Relaxed structures from a DFT study of these cases:
- (cyclopentadienyl)tris(dimethylamido)hafnium adsorbed on a full inhibitor layer of butylphosphonic acid (bound by BuPO3H2 + OH* → PC4H10O3* + H2O; 3.3 per nm²) on amorphous HfO2 with 6.7 OH per nm²
- the reaction [C4H10O3P]H* + HfCp(NMe2)3 → [C4H10O3P]Hf(C5H5)(NMe2)2* + HNMe2 (HfCp(NMe2)3 = (cyclopentadienyl)tris(dimethylamido)hafnium) at a full inhibitor layer of butylphosphonic acid (bound by BuPO3H2 + OH* → PC4H10O3* + H2O; 3.3 per nm²) on amorphous HfO2 with 6.7 OH per nm²
- the reaction O-H* + HfCp(NMe2)3 → O-Hf(C5H5)(NMe2)2* + HNMe2 (HfCp(NMe2)3 = (cyclopentadienyl)tris(dimethylamido)hafnium) at a full inhibitor layer of butylphosphonic acid (bound by BuPO3H2 + OH* → PC4H10O3* + H2O; 3.3 per nm²) on amorphous HfO2 with 6.7 OH per nm²
- (cyclopentadienyl)tris(dimethylamido)hafnium adsorbed on a full inhibitor layer of butylphosphonic acid (bound by BuPO3H2 + OH* → PC4H10O3* + H2O; 3.3 per nm²), less one molecule per cell, on amorphous HfO2 with 6.7 OH per nm²
- the reaction O-H* + HfCp(NMe2)3 → O-Hf(C5H5)(NMe2)2* + HNMe2 (HfCp(NMe2)3 = (cyclopentadienyl)tris(dimethylamido)hafnium) at a full inhibitor layer of butylphosphonic acid (bound by BuPO3H2 + OH* → PC4H10O3* + H2O; 3.3 per nm²), less one molecule per cell, on amorphous HfO2 with 6.7 OH per nm²
- the reaction [C4H9O3P]H* + HfCp(NMe2)3 → [C4H9O3P]Hf(C5H5)(NMe2)2* + HNMe2 (HfCp(NMe2)3 = (cyclopentadienyl)tris(dimethylamido)hafnium) at a full inhibitor layer of butylphosphonic acid (bound by BuPO3H2 + OH* → PC4H10O3* + H2O; 3.3 per nm²), less one molecule per cell, on amorphous HfO2 with 6.7 OH per nm²

They can include metastable forms and reference structures, such as a clean host or a free molecule. Learned potentials proposed many of the starting structures, and made any amorphous part.

A slab (C23H64Hf29N3O69P3), relaxed in r2SCAN+rVV10 with the first 49 atoms held:
191
Lattice="11.0452 0 0 -0.3012 10.8186 0 0 0 32.5" pbc="T T F"
H 3.936 6.808 6
O 4.147 7.473 6.655
H 0.503 1.544 7.021
H 2.618 3.776 7.005
O 1.034 0.885 7.479
O 1.971 3.436 7.627
H 6.892 8.544 7.691
O 1.544 9.102 7.869
O 9.528 8.735 8.066
Hf 3.057 7.979 8.209
H 4.377 10.627 8.22
O 2.018 6.307 8.3
O 4.565 9.685 8.312
O 6.901 8.257 8.61
Hf -0.088 9.996 8.559
O 10.165 4.413 8.75
Hf 2.333 1.742 8.914
O 4.261 1.958 8.916
Hf 1.026 4.792 8.981
H 6.879 6.044 8.958
O 9.872 0.572 9.287
O 6.962 5.309 9.578
O 7.571 2.533 9.751
Hf 8.725 8.243 9.782
O 1.72 0.124 9.932
Hf 5.617 9.168 10.042
O 1.548 3.061 10.13
Hf 8.717 4.309 10.109
O 3.958 7.954 10.117
Hf 5.618 2.347 10.356
O 9.403 6.454 10.389
O 10.53 9.066 10.431
O 5.564 0.263 10.567
Hf 8.797 1.012 10.78
O 7.66 9.826 10.836
O 0.983 5.385 10.872
O 5.046 4.194 10.951
O 6.887 7.56 10.973
O 9.74 2.813 11.216
Hf 6.206 5.764 11.69
O 1.466 8.172 11.661
Hf 0.733 10.249 11.7
Hf -0.152 6.857 11.828
Hf 0.517 3.438 11.92
O 7.726 4.499 11.956
O 4.279 2.079 12.061
O 6.846 1.814 12.203
Hf 3.387 7.977 12.179
O 5.192 9.052 12.168
O 9.967 0.148 12.242
O 0.989 1.46 12.301
O 4.209 6.095 12.375
O 2.825 10.15 12.575
Hf 5.156 0.302 12.675
O 10.353 5.026 12.657
Hf 7.389 8.69 12.74
Hf 4.018 4.008 12.763
O 9.403 8.086 12.761
O 2.134 3.754 13.183
O 6.768 6.857 13.411
O 6.697 10.453 13.492
Hf 7.45 3.094 13.643
O 0.455 9.872 13.683
Hf 10.825 1.056 13.937
O 0.388 6.874 13.926
O 5.61 4.053 13.981
O 8.875 1.74 14.168
O -0.014 3.114 14.222
O 3.108 8.038 14.239
O 8.204 4.827 14.541
O 4.423 0.238 14.582
Hf 10.214 5.078 14.696
Hf 10.178 8.533 14.712
Hf 2.247 10.094 14.722
O 7.946 8.739 14.831
O 1.627 1.123 15
O 3.27 5.064 15.042
H 4.756 6.972 14.969
Hf 7.955 0.152 15.122
O 6.594 1.803 15.143
Hf 1.87 3.312 15.256
Hf 7.434 6.648 15.342
Hf 1.938 6.81 15.391
O 9.681 10.49 15.35
O 5.322 6.563 15.641
O 9.478 6.817 15.647
O 3.765 2.702 15.803
O 0.898 5.086 15.771
O 0.973 8.616 15.786
Hf 4.963 4.473 16.071
Hf 5.037 1.163 16.328
H 10.186 0.788 16.599
O 9.61 4.007 16.63
O 6.895 5.151 16.737
O 3.102 10.318 16.728
O 6.334 10.538 16.671
H 7.563 4.463 16.875
O 9.64 1.513 16.991
H 6.359 9.606 16.967
O 0.786 2.799 17.064
O 5.798 2.869 17.342
O 2.594 6.935 17.321
O 7.009 7.877 17.312
P 10.341 2.907 17.36
H 9.969 9.037 17.608
H 6.192 7.526 17.746
O 4.117 4.997 17.876
H 7.633 8.137 18.078
H 5.449 2.943 18.237
H 9.983 7.394 18.244
H 1.621 1.32 18.334
P 3.073 10.579 18.259
O 4.466 0.827 18.399
P 3.565 6.35 18.351
H 0.752 10.473 18.357
H 8.201 10.606 18.391
C 9.924 8.444 18.532
O 4.684 7.342 18.671
C 1.781 0.343 18.796
H 8.169 1.893 18.847
H 8.667 5.882 18.916
H 4.005 8.539 18.865
H 7.953 3.605 19.05
C 10.018 2.974 19.118
H -0.218 8.693 19.109
O 3.32 9.325 19.104
N 8.701 8.739 19.273
C 8.531 2.753 19.414
C 8.522 10.191 19.352
H 10.37 3.927 19.519
H 10.623 2.184 19.577
H 1.87 5.275 19.606
H 9.447 10.705 19.651
C 2.627 6.03 19.851
C 8.543 5.881 19.989
H 2.102 6.96 20.1
H 5.659 9.518 20.129
H 7.745 10.46 20.079
H 6.333 5.841 20.183
C 1.647 0.402 20.321
H 6.366 1.486 20.491
H 2.259 2.454 20.529
H 0.596 0.578 20.578
H 3.562 1.305 20.729
H 4.055 4.67 20.727
C 7.303 5.838 20.662
H 1.599 10.244 20.744
H 6.172 3.202 20.846
H 10.631 5.987 20.753
C 8.229 2.531 20.889
C 2.509 1.48 20.971
C 3.508 5.577 21.012
C 9.571 5.928 20.956
C 6.739 2.305 21.113
H 8.797 1.662 21.242
H 4.264 6.347 21.205
Hf 8.277 8.075 21.217
C 5.435 9.423 21.192
H 4.583 8.735 21.285
H 8.574 3.386 21.475
H 5.101 10.408 21.548
N 6.588 8.957 21.926
H 2.026 4.485 22.128
C 7.56 5.855 22.054
H 6.513 2.068 22.156
C 8.965 5.92 22.238
C 2.73 5.309 22.294
H 0.249 7.533 22.258
N 9.736 8.943 22.367
C 2.325 1.524 22.481
H 2.124 6.189 22.539
H 0.776 9.182 22.597
H 10.524 0.15 22.748
H 1.294 1.771 22.749
H 8.488 10.604 22.738
H 6.814 5.842 22.836
C -0.017 8.446 22.789
H 2.558 0.553 22.928
H 2.976 2.266 22.944
C 9.468 10.216 23.02
H 4.32 4.155 23.213
H 9.481 5.953 23.186
C 6.314 8.859 23.344
C 3.653 4.985 23.461
H 5.456 8.199 23.553
H 4.279 5.847 23.706
H 6.079 9.844 23.774
H 0.005 8.232 23.87
H 7.18 8.466 23.888
H 9.492 10.118 24.117
H 3.095 4.712 24.359

A slab (C23H64Hf29N3O69P3), relaxed in r2SCAN+rVV10 with the first 49 atoms held:
191
Lattice="11.0452 0 0 -0.3012 10.8186 0 0 0 32.5" pbc="T T F"
H 3.936 6.808 6
O 4.147 7.473 6.655
H 0.503 1.544 7.021
H 2.618 3.776 7.005
O 1.034 0.885 7.479
O 1.971 3.436 7.627
H 6.892 8.544 7.691
O 1.544 9.102 7.87
O 9.528 8.735 8.066
Hf 3.057 7.979 8.209
H 4.377 10.627 8.22
O 2.018 6.307 8.3
O 4.565 9.685 8.312
O 6.901 8.257 8.61
Hf -0.088 9.996 8.559
O 10.165 4.413 8.75
Hf 2.333 1.742 8.914
O 4.261 1.958 8.916
Hf 1.026 4.792 8.981
H 6.879 6.044 8.958
O 9.872 0.572 9.287
O 6.962 5.309 9.578
O 7.571 2.533 9.751
Hf 8.725 8.243 9.782
O 1.72 0.124 9.932
Hf 5.617 9.168 10.042
O 1.548 3.061 10.13
Hf 8.717 4.309 10.109
O 3.958 7.954 10.117
Hf 5.618 2.347 10.356
O 9.403 6.454 10.389
O 10.53 9.066 10.431
O 5.564 0.263 10.567
Hf 8.797 1.012 10.78
O 7.66 9.826 10.836
O 0.983 5.385 10.872
O 5.046 4.194 10.951
O 6.887 7.56 10.973
O 9.74 2.813 11.216
Hf 6.206 5.764 11.69
O 1.466 8.172 11.661
Hf 0.733 10.249 11.7
Hf -0.152 6.857 11.828
Hf 0.517 3.438 11.92
O 7.726 4.499 11.956
O 4.279 2.079 12.061
O 6.846 1.814 12.203
Hf 3.387 7.977 12.179
O 5.192 9.052 12.168
O 9.936 0.159 12.269
O 0.977 1.451 12.304
O 4.208 6.096 12.369
O 2.815 10.145 12.569
Hf 5.165 0.307 12.671
O 10.356 5.027 12.657
Hf 7.396 8.698 12.737
Hf 4.025 4.009 12.765
O 9.402 8.088 12.77
O 2.138 3.766 13.171
O 6.772 6.863 13.399
O 6.695 10.453 13.501
Hf 7.445 3.09 13.648
O 0.432 9.873 13.686
O 0.378 6.875 13.933
Hf 10.816 1.051 13.958
O 5.631 4.091 13.968
O 8.872 1.751 14.24
O -0.003 3.111 14.2
O 3.106 8.035 14.228
O 8.219 4.829 14.529
O 4.409 0.243 14.563
Hf 10.225 5.078 14.7
Hf 10.17 8.549 14.731
Hf 2.252 10.072 14.702
O 7.942 8.746 14.839
O 1.651 1.102 14.995
O 3.271 5.096 15.032
H 4.764 6.993 14.965
Hf 7.927 0.152 15.146
O 6.554 1.793 15.11
Hf 1.871 3.306 15.238
Hf 7.44 6.63 15.31
Hf 1.943 6.804 15.38
O 9.661 10.529 15.409
O 5.336 6.583 15.631
O 3.794 2.736 15.691
O 9.477 6.823 15.663
O 0.908 5.078 15.78
O 0.967 8.619 15.779
Hf 4.96 4.496 16.063
Hf 4.975 1.177 16.302
O 9.649 3.965 16.586
O 6.9 5.146 16.715
O 3.238 10.134 16.685
O 6.318 10.614 16.744
H 10.079 0.86 16.783
H 7.559 4.451 16.864
O 0.819 2.728 17.01
H 6.327 9.703 17.083
O 9.642 1.551 17.333
O 5.779 2.869 17.304
O 2.648 6.998 17.28
O 7.029 7.841 17.308
P 10.411 2.956 17.413
H 1.094 0.182 17.541
H 9.901 9.507 17.681
H 6.186 7.532 17.757
O 4.134 5.047 17.87
H 7.727 7.741 17.968
H 5.562 2.982 18.236
P 2.982 10.53 18.169
O 4.015 1.054 18.261
P 3.613 6.422 18.326
H 1.077 8.5 18.261
H 9.154 5.782 18.4
C 1.22 10.633 18.479
O 4.749 7.406 18.607
C 10.151 9.196 18.702
H 9.863 8.141 18.785
H 4.124 8.658 18.872
C 0.621 9.276 18.876
H 8.183 3.576 19.132
H 1.344 0.59 19.228
C 10.351 3.371 19.157
O 3.573 9.512 19.162
H 0.155 4.038 19.341
C 9.041 5.536 19.463
H 1.774 5.575 19.523
H 6.887 5.834 19.497
H 8.286 9.984 19.497
C 9.049 4.02 19.638
H 9.944 0.259 19.665
H 6.413 0.647 19.721
H 10.562 2.445 19.7
C 9.359 10.024 19.703
C 2.63 6.197 19.807
H 0.886 9.065 19.918
H 9.923 5.949 19.97
C 7.778 6.161 20.039
H 2.232 7.189 20.045
H 7.808 7.256 20.015
H 4.81 2.753 20.087
C 6.513 1.384 20.505
H 2.998 1.648 20.615
C 5.669 2.502 20.692
H 8.915 3.791 20.698
H 9.522 9.66 20.722
H 3.672 4.59 20.795
H 5.574 8.478 20.759
C 3.353 5.614 21.015
H 7.651 5.878 21.087
H 4.264 6.193 21.212
H 6.858 9.528 21.387
H 1.597 0.961 21.452
C 7.472 1.388 21.546
C 2.408 1.705 21.532
H 1.925 2.697 21.564
H 8.258 0.662 21.694
H 3.342 8.607 21.715
C 5.969 8.963 21.663
C 6.111 3.201 21.844
H 1.553 5.052 22.047
H 5.666 4.098 22.248
C 2.468 5.619 22.257
H 6.287 8.157 22.345
N 4.98 9.812 22.29
C 7.225 2.511 22.371
H 2.149 6.647 22.46
C 3.804 9.025 22.622
Hf 5.22 0.989 22.685
N 3.217 1.46 22.706
H 3.052 9.631 23.132
H 7.781 2.781 23.257
H 3.448 3.996 23.301
H 4.064 8.182 23.28
C 3.166 5.037 23.477
H 4.075 5.601 23.708
H 1.622 0.653 23.838
C 2.378 1.454 23.888
H 1.826 2.402 23.996
H 2.526 5.068 24.361
N 5.597 0.996 24.684
H 2.975 1.3 24.787
H 5.329 3.084 24.754
H 5.643 9.774 24.985
C 5.621 2.253 25.403
C 5.669 10.711 25.541
H 6.62 2.478 25.81
H 6.984 0.02 25.953
H 4.919 2.245 26.25
H 4.985 10.623 26.399

A slab (C23H64Hf29N3O69P3), relaxed in r2SCAN+rVV10 with the first 49 atoms held:
191
Lattice="11.0452 0 0 -0.3012 10.8186 0 0 0 32.5" pbc="T T F"
H 3.936 6.808 6
O 4.147 7.473 6.655
H 0.503 1.544 7.021
H 2.618 3.776 7.005
O 1.034 0.885 7.479
O 1.971 3.436 7.627
H 6.892 8.544 7.691
O 1.544 9.102 7.869
O 9.528 8.735 8.066
Hf 3.057 7.979 8.209
H 4.377 10.627 8.22
O 2.018 6.307 8.3
O 4.565 9.685 8.312
O 6.901 8.257 8.61
Hf -0.088 9.996 8.559
O 10.165 4.413 8.75
Hf 2.333 1.742 8.914
O 4.261 1.958 8.916
Hf 1.026 4.792 8.981
H 6.879 6.044 8.958
O 9.872 0.572 9.287
O 6.962 5.309 9.578
O 7.571 2.533 9.751
Hf 8.725 8.243 9.782
O 1.72 0.124 9.932
Hf 5.617 9.168 10.042
O 1.548 3.061 10.13
Hf 8.717 4.309 10.109
O 3.958 7.954 10.117
Hf 5.618 2.347 10.356
O 9.403 6.454 10.389
O 10.53 9.066 10.431
O 5.564 0.263 10.567
Hf 8.797 1.012 10.78
O 7.66 9.826 10.836
O 0.983 5.385 10.872
O 5.046 4.194 10.951
O 6.887 7.56 10.973
O 9.74 2.813 11.216
Hf 6.206 5.764 11.69
O 1.466 8.172 11.661
Hf 0.733 10.249 11.7
Hf -0.152 6.857 11.828
Hf 0.517 3.438 11.92
O 7.726 4.499 11.956
O 4.279 2.079 12.061
O 6.846 1.814 12.203
Hf 3.387 7.977 12.179
O 5.192 9.052 12.168
O 9.972 0.149 12.239
O 0.991 1.462 12.309
O 4.208 6.095 12.372
O 2.826 10.149 12.574
Hf 5.157 0.302 12.672
O 10.354 5.024 12.659
Hf 7.387 8.688 12.742
Hf 4.017 4.008 12.763
O 9.401 8.087 12.761
O 2.132 3.755 13.186
O 6.769 6.854 13.413
O 6.696 10.452 13.495
Hf 7.453 3.094 13.641
O 0.457 9.875 13.683
Hf 10.826 1.055 13.941
O 0.389 6.875 13.923
O 5.613 4.058 13.978
O 8.875 1.736 14.158
O -0.014 3.113 14.234
O 3.112 8.043 14.238
O 8.207 4.826 14.545
O 4.416 0.254 14.574
Hf 10.217 5.081 14.699
Hf 10.179 8.534 14.711
Hf 2.25 10.094 14.72
O 7.94 8.736 14.835
O 1.622 1.119 15.022
O 3.272 5.074 15.033
H 4.761 6.997 14.989
Hf 7.958 0.15 15.123
O 6.598 1.805 15.141
Hf 1.868 3.315 15.262
Hf 7.44 6.647 15.345
O 9.68 10.483 15.347
Hf 1.939 6.813 15.381
O 5.328 6.577 15.653
O 9.482 6.821 15.65
O 3.767 2.708 15.785
O 0.902 5.089 15.771
O 0.972 8.619 15.782
Hf 4.962 4.48 16.063
Hf 5.037 1.168 16.317
H 10.219 0.799 16.607
O 9.616 4.024 16.642
O 6.891 5.153 16.737
O 3.148 10.261 16.719
O 6.329 10.545 16.667
H 7.561 4.466 16.878
O 9.658 1.531 16.956
H 6.363 9.627 16.999
O 0.793 2.823 17.095
O 5.786 2.878 17.334
O 2.593 6.952 17.305
P 10.343 2.92 17.367
O 7.047 7.865 17.353
H 6.224 7.508 17.765
H 10.078 8.749 17.767
O 4.084 4.982 17.86
H 7.674 8.066 18.128
H 8.458 10.375 18.137
H 5.43 2.95 18.227
P 3.094 10.553 18.242
H 1.606 1.247 18.251
P 3.538 6.335 18.339
H 0.773 10.385 18.289
O 4.443 0.845 18.377
C 1.777 0.28 18.732
H 8.125 1.885 18.737
O 4.669 7.306 18.677
H 10.132 7.264 18.709
C 10.004 8.344 18.787
H 4.026 8.521 18.875
H 7.906 3.595 18.956
C 9.961 2.957 19.119
H 8.75 5.773 19.141
O 3.385 9.337 19.13
C 8.497 10.132 19.205
C 8.458 2.733 19.339
H -0.183 8.743 19.348
N 8.725 8.702 19.4
H 10.297 3.903 19.55
H 1.816 5.253 19.534
H 10.546 2.159 19.589
H 7.547 10.446 19.645
H 9.297 10.753 19.636
C 2.559 6.013 19.809
H 6.25 6.027 20.007
H 2.014 6.936 20.04
C 1.604 0.366 20.249
C 8.455 5.788 20.18
H 5.786 8.683 20.237
H 6.153 1.566 20.263
H 2.325 2.384 20.444
H 0.555 0.599 20.464
H 6.056 3.297 20.588
C 7.122 5.911 20.638
H 3.545 1.169 20.736
H 3.983 4.68 20.737
H 1.492 10.201 20.693
C 8.051 2.491 20.787
C 2.494 1.409 20.919
C 6.537 2.366 20.902
H 5.325 10.248 20.904
C 3.394 5.565 21.005
H 8.53 1.573 21.15
H 4.113 6.355 21.249
C 5.596 9.219 21.174
H 10.383 5.639 21.286
C 9.304 5.711 21.304
H 8.409 3.304 21.423
Hf 8.259 8.005 21.35
H 4.709 8.752 21.63
H 6.219 2.163 21.929
H 1.902 4.395 22.019
N 6.754 9.172 22.042
C 7.143 5.894 22.054
H 9.102 10.525 22.077
C 2.549 5.255 22.233
C 2.243 1.5 22.417
H 1.882 6.101 22.432
H -0.203 10.406 22.376
C 8.493 5.783 22.466
H 1.216 1.809 22.633
N 9.787 8.58 22.562
H 6.284 5.977 22.703
C 9.863 10.03 22.688
H 2.402 0.529 22.897
H 2.913 2.217 22.893
H 0.781 8.308 23.02
H 6.59 0.063 23.185
H 4.134 4.19 23.262
H 10.806 6.883 23.267
C -0.214 7.968 23.347
C 6.511 9.811 23.312
C 3.401 4.975 23.464
H 8.839 5.759 23.488
H 9.704 10.35 23.73
H 3.953 5.871 23.761
H 5.649 9.363 23.83
H 7.38 9.72 23.964
H 2.796 4.659 24.316
H 10.74 8.234 24.412

A slab (C12H41Hf28O69P3), relaxed in r2SCAN+rVV10 with the first 49 atoms held:
153
Lattice="11.0452 0 0 -0.3012 10.8186 0 0 0 32.5" pbc="T T F"
H 3.936 6.808 6
O 4.147 7.473 6.655
H 0.503 1.544 7.021
H 2.618 3.776 7.005
O 1.034 0.885 7.479
O 1.971 3.436 7.627
H 6.892 8.544 7.691
O 1.544 9.102 7.869
O 9.528 8.735 8.066
Hf 3.057 7.979 8.209
H 4.377 10.627 8.22
O 2.018 6.307 8.3
O 4.565 9.685 8.312
O 6.901 8.257 8.61
Hf -0.088 9.996 8.559
O 10.165 4.413 8.75
Hf 2.333 1.742 8.914
O 4.261 1.958 8.916
Hf 1.026 4.792 8.981
H 6.879 6.044 8.958
O 9.872 0.572 9.287
O 6.962 5.309 9.578
O 7.571 2.533 9.751
Hf 8.725 8.243 9.782
O 1.72 0.124 9.932
Hf 5.617 9.168 10.042
O 1.548 3.061 10.13
Hf 8.717 4.309 10.109
O 3.958 7.954 10.117
Hf 5.618 2.347 10.356
O 9.403 6.454 10.389
O 10.53 9.066 10.431
O 5.564 0.263 10.567
Hf 8.797 1.012 10.78
O 7.66 9.826 10.836
O 0.983 5.385 10.872
O 5.046 4.194 10.951
O 6.887 7.56 10.973
O 9.74 2.813 11.216
Hf 6.206 5.764 11.69
O 1.466 8.172 11.661
Hf 0.733 10.249 11.7
Hf -0.152 6.857 11.828
Hf 0.517 3.438 11.92
O 7.726 4.499 11.956
O 4.279 2.079 12.061
O 6.846 1.814 12.203
Hf 3.387 7.977 12.179
O 5.192 9.052 12.168
O 9.94 0.156 12.266
O 0.981 1.45 12.306
O 4.209 6.098 12.375
O 2.815 10.147 12.573
Hf 5.158 0.305 12.671
O 10.358 5.026 12.653
Hf 7.393 8.698 12.737
Hf 4.021 4.011 12.763
O 9.4 8.086 12.771
O 2.136 3.759 13.172
O 6.764 6.865 13.397
O 6.692 10.455 13.503
Hf 7.449 3.087 13.647
O 0.438 9.876 13.689
O 0.381 6.878 13.933
Hf 10.818 1.051 13.956
O 5.627 4.076 13.965
O 8.875 1.746 14.234
O 0 3.111 14.199
O 3.102 8.041 14.233
O 8.219 4.837 14.506
O 4.409 0.256 14.564
Hf 10.225 5.076 14.693
Hf 10.172 8.546 14.731
Hf 2.253 10.082 14.713
O 7.938 8.741 14.84
O 1.636 1.112 15.013
O 3.269 5.088 15.022
H 4.765 6.993 14.973
Hf 7.935 0.143 15.145
O 6.576 1.805 15.145
Hf 1.869 3.31 15.244
Hf 7.438 6.62 15.303
Hf 1.94 6.811 15.391
O 9.664 10.52 15.411
O 5.336 6.576 15.635
O 3.778 2.721 15.721
O 9.475 6.819 15.662
O 0.904 5.085 15.78
O 0.962 8.621 15.789
Hf 4.957 4.48 16.054
Hf 4.996 1.171 16.317
O 9.628 3.913 16.521
O 6.904 5.112 16.685
O 3.236 10.161 16.69
O 6.33 10.593 16.73
H 10.129 0.824 16.758
H 7.56 4.412 16.813
O 0.825 2.791 17.064
H 6.34 9.701 17.109
O 9.702 1.502 17.338
O 5.748 2.872 17.346
O 2.64 7.005 17.296
O 7.041 7.777 17.339
P 10.39 2.946 17.399
O 4.114 5.029 17.84
H 6.178 7.486 17.762
H 1.328 0.825 17.925
H 7.721 7.61 18
H 0.816 9.894 18.027
H 5.36 2.956 18.224
P 3.037 10.512 18.196
O 4.179 0.969 18.318
P 3.605 6.397 18.324
C 1.301 10.756 18.501
O 4.755 7.359 18.626
H 8.267 4.442 18.825
H 4.127 8.597 18.892
H 8.086 2.724 19.094
C 10.136 3.41 19.109
O 3.517 9.419 19.165
H 10.698 4.333 19.283
C 8.65 3.606 19.418
H 1.799 5.474 19.505
H 10.573 2.633 19.743
C 2.651 6.092 19.809
C 1.191 0.076 19.966
H 0.105 0.225 19.994
H 1.785 2.143 20.13
H 2.253 7.056 20.142
H 3.864 4.471 20.538
H 6.49 4.906 20.544
H 1.087 9.955 20.492
C 1.876 1.217 20.711
H 2.95 1.016 20.779
H 6.312 3.178 20.838
C 8.363 3.872 20.889
C 3.445 5.409 20.918
C 6.873 4.069 21.133
H 8.918 4.759 21.216
H 4.297 6.038 21.195
H 8.737 3.038 21.492
H 1.757 4.48 21.869
C 1.294 1.403 22.105
H 0.238 1.684 22.057
H 6.652 4.268 22.183
C 2.604 5.117 22.154
H 2.172 6.052 22.529
H 1.358 0.475 22.679
H 1.819 2.176 22.666
H 3.86 3.514 22.891
C 3.415 4.445 23.252
H 4.232 5.091 23.581
H 2.803 4.209 24.124

A slab (C23H64Hf29N3O69P3), relaxed in r2SCAN+rVV10 with the first 49 atoms held:
191
Lattice="11.0452 0 0 -0.3012 10.8186 0 0 0 32.5" pbc="T T F"
H 3.936 6.808 6
O 4.147 7.473 6.655
H 0.503 1.544 7.021
H 2.618 3.776 7.005
O 1.034 0.885 7.479
O 1.971 3.436 7.627
H 6.892 8.544 7.691
O 1.544 9.102 7.869
O 9.528 8.735 8.066
Hf 3.057 7.979 8.209
H 4.377 10.627 8.22
O 2.018 6.307 8.3
O 4.565 9.685 8.312
O 6.901 8.257 8.61
Hf -0.088 9.996 8.559
O 10.165 4.413 8.75
Hf 2.333 1.742 8.914
O 4.261 1.958 8.916
Hf 1.026 4.792 8.981
H 6.879 6.044 8.958
O 9.872 0.572 9.287
O 6.962 5.309 9.578
O 7.571 2.533 9.751
Hf 8.725 8.243 9.782
O 1.72 0.124 9.932
Hf 5.617 9.168 10.042
O 1.548 3.061 10.13
Hf 8.717 4.309 10.109
O 3.958 7.954 10.117
Hf 5.618 2.347 10.356
O 9.403 6.454 10.389
O 10.53 9.066 10.431
O 5.564 0.263 10.567
Hf 8.797 1.012 10.78
O 7.66 9.826 10.836
O 0.983 5.385 10.872
O 5.046 4.194 10.951
O 6.887 7.56 10.973
O 9.74 2.813 11.216
Hf 6.206 5.764 11.69
O 1.466 8.172 11.661
Hf 0.733 10.249 11.7
Hf -0.152 6.857 11.828
Hf 0.517 3.438 11.92
O 7.726 4.499 11.956
O 4.279 2.079 12.061
O 6.846 1.814 12.203
Hf 3.387 7.977 12.179
O 5.192 9.052 12.168
O 9.969 0.141 12.232
O 0.978 1.463 12.294
O 4.2 6.096 12.367
O 2.831 10.164 12.584
Hf 5.141 0.297 12.694
O 10.358 5.034 12.652
Hf 7.384 8.703 12.735
Hf 4.029 4.013 12.772
O 9.394 8.085 12.779
O 2.143 3.762 13.195
O 6.758 6.851 13.37
O 6.693 10.44 13.514
Hf 7.442 3.069 13.641
O 0.459 9.878 13.686
Hf 10.807 1.055 13.928
O 0.391 6.874 13.932
O 5.623 4.093 13.995
O 8.863 1.723 14.159
O -0.026 3.119 14.209
O 3.115 8.057 14.247
O 8.233 4.816 14.509
O 4.441 0.199 14.627
Hf 10.248 5.076 14.694
Hf 10.183 8.533 14.717
Hf 2.239 10.116 14.757
O 7.91 8.688 14.875
O 1.621 1.15 14.962
O 6.571 1.79 15.102
O 3.299 5.118 15.054
H 4.812 7.114 15.05
Hf 7.94 0.139 15.163
Hf 7.462 6.584 15.229
Hf 1.878 3.292 15.259
O 9.659 10.473 15.325
Hf 1.957 6.805 15.382
O 5.393 6.658 15.679
O 9.483 6.815 15.666
O 3.779 2.744 15.828
O 0.92 5.072 15.76
O 0.975 8.63 15.783
Hf 4.968 4.546 16.104
Hf 5.06 1.182 16.362
H 10.144 0.839 16.629
O 9.611 4.071 16.658
O 6.929 5.245 16.744
O 2.946 10.566 16.792
O 6.404 10.625 16.768
O 9.565 1.584 16.895
H 7.598 4.566 16.926
O 0.75 2.778 17.025
O 5.822 2.933 17.316
O 2.514 6.905 17.326
P 10.315 2.93 17.351
H 6.532 9.986 17.53
H 10.371 10.143 17.706
O 4.182 5.111 17.903
H 9.138 8.083 17.866
H 0.554 8.308 18.103
H 5.596 2.991 18.251
H 8.702 10.35 18.319
P 3.065 10.751 18.338
O 4.664 0.747 18.425
P 3.462 6.377 18.411
C 9.68 9.92 18.525
H 1.106 0.536 18.561
H 8.855 5.701 18.593
H 2.163 1.922 18.68
H -0.167 6.826 18.741
H 6.053 8.344 18.708
N 9.565 8.473 18.704
O 4.423 7.471 18.843
O 6.9 8.819 18.779
H 7.899 3.245 18.896
C -0.132 7.908 18.853
C 2.027 0.894 19.021
H 3.729 8.589 18.956
H 8.347 1.571 19.097
C 10.026 2.923 19.116
O 3.036 9.435 19.101
H 6.282 5.722 19.296
H 10.076 10.352 19.445
H 10.701 2.177 19.548
C 8.568 2.582 19.452
H 10.31 3.895 19.529
H 1.851 5.028 19.53
C 8.48 5.801 19.603
C 2.493 5.866 19.83
H 0.234 8.165 19.849
C 7.117 5.801 19.975
H 1.843 6.706 20.093
H 5.197 9.853 20.305
C 1.951 0.815 20.547
Hf 7.92 8.11 20.456
H 6.108 2.958 20.704
H 4.065 4.697 20.748
H 6.594 1.265 20.826
C 9.253 5.979 20.771
H 10.33 6.032 20.821
H 1.542 10.587 20.848
H 4.069 0.974 20.906
H 1.04 1.327 20.879
C 8.241 2.68 20.935
H 3.214 2.493 21.006
C 3.376 5.505 21.022
C 6.8 2.27 21.202
H 8.364 10.77 21.179
C 3.144 1.43 21.266
H 8.408 3.699 21.282
H 3.999 6.372 21.265
C 5.201 9.531 21.344
C 7.052 5.97 21.381
H 8.926 2.046 21.504
H 4.342 8.851 21.495
H 10.364 0.183 21.632
N 9.389 8.989 21.638
N 6.462 8.93 21.685
C 9.159 10.404 21.835
C 8.371 6.08 21.872
H 1.974 4.212 22.023
H 6.153 6.026 21.974
H 5.013 10.412 21.976
H 6.566 2.287 22.269
C 2.578 5.098 22.253
H 0.369 9.09 22.256
H 10.672 7.489 22.37
H 1.869 5.896 22.503
C 10.475 8.555 22.481
C 3.04 1.257 22.774
H 8.655 6.231 22.902
H 8.845 10.633 22.868
H 2.968 0.198 23.034
C 6.526 8.72 23.114
H 2.153 1.758 23.173
H 4.224 4.054 23.195
H 3.913 1.664 23.287
C 3.485 4.819 23.443
H 7.506 8.347 23.417
H 5.764 7.998 23.465
H 10.264 8.747 23.547
H 4.028 5.722 23.734
H 6.34 9.657 23.663
H 2.923 4.472 24.312
